Relaxed structures: Pnma YF3(010) on Pnnm In4Te3(010)

2 cells of YF3(010) on 1 of In4Te3(010), with [001] along [001]; the film is strained by +2.5% and +0.7% in the plane and −0.8% along its normal. The learned potential PET-MAD placed the film on the substrate, for up to three pairs of terminations. DFT then relaxed up to 6 Å on each side of the interface, with the rest of the substrate held and the rest of the film rigid, and the same atoms of each slab alone.

The strained slab of Pnma YF3(010) alone (72 F and 24 Y atoms), relaxed in r2SCAN+rVV10:
96
Lattice="4.45 0 0 0 12.8343 0 0 0 33.6" pbc="T T F"
F 0.012 0.809 7.068
F 3.573 4.016 7.068
F 0.013 7.226 7.068
F 3.572 10.434 7.068
F 1.189 3.17 8.25
F 2.396 6.378 8.25
Y 3.25 2.201 8.31
Y 0.335 5.409 8.31
Y 3.249 8.618 8.31
F 1.189 9.587 8.25
Y 0.334 11.826 8.31
F 2.396 12.794 8.251
F 0.079 0.859 9.624
F 3.505 4.067 9.624
F 0.079 7.276 9.624
F 3.503 10.484 9.623
F 2.341 1.969 10.422
F 1.244 5.178 10.421
F 2.34 8.385 10.422
F 1.244 11.595 10.421
Y 0.956 0.647 11.716
F 0.267 2.848 11.723
Y 2.627 3.856 11.715
F 3.317 6.057 11.723
Y 0.955 7.064 11.716
F 0.267 9.265 11.723
Y 2.627 10.272 11.715
F 3.316 12.474 11.722
F 2.358 1.953 12.984
F 1.224 5.16 12.983
F 2.358 8.37 12.984
F 1.224 11.577 12.983
F 0.133 0.852 13.835
F 3.452 4.061 13.834
F 0.133 7.269 13.835
F 3.452 10.479 13.834
Y 3.176 2.153 15.105
F 1.086 3.16 15.103
Y 0.412 5.359 15.105
F 2.497 6.37 15.106
Y 3.176 8.57 15.105
F 1.086 9.577 15.103
Y 0.412 11.776 15.105
F 2.497 12.787 15.106
F 0.132 0.853 16.375
F 3.452 4.063 16.375
F 0.132 7.27 16.375
F 3.452 10.48 16.375
F 2.357 1.954 17.224
F 1.227 5.162 17.225
F 2.357 8.371 17.224
F 1.227 11.579 17.225
Y 0.947 0.654 18.495
F 0.274 2.854 18.498
Y 2.634 3.864 18.495
F 3.31 6.062 18.497
Y 0.947 7.072 18.495
F 0.274 9.272 18.498
Y 2.634 10.281 18.495
F 3.31 12.479 18.497
F 2.358 1.953 19.765
F 1.224 5.16 19.764
F 2.358 8.37 19.765
F 1.224 11.577 19.764
F 0.133 0.852 20.617
F 3.452 4.061 20.615
F 0.133 7.269 20.617
F 3.452 10.479 20.615
Y 3.175 2.155 21.894
F 1.09 3.164 21.883
Y 0.408 5.364 21.894
F 2.496 6.371 21.882
Y 3.175 8.572 21.894
F 1.09 9.581 21.883
Y 0.408 11.781 21.894
F 2.496 12.788 21.882
F 0.121 0.837 23.182
F 3.465 4.045 23.181
F 0.121 7.254 23.182
F 3.465 10.462 23.181
F 2.307 1.944 23.994
F 1.276 5.154 23.994
F 2.307 8.361 23.994
F 1.276 11.571 23.994
Y 1.016 0.609 25.307
Y 2.564 3.818 25.307
Y 1.016 7.026 25.307
Y 2.564 10.235 25.307
F 0.175 2.848 25.366
F 3.41 6.054 25.366
F 0.175 9.265 25.366
F 3.41 12.471 25.366
F 2.241 2.001 26.559
F 1.344 5.211 26.56
F 2.241 8.418 26.559
F 1.344 11.628 26.56
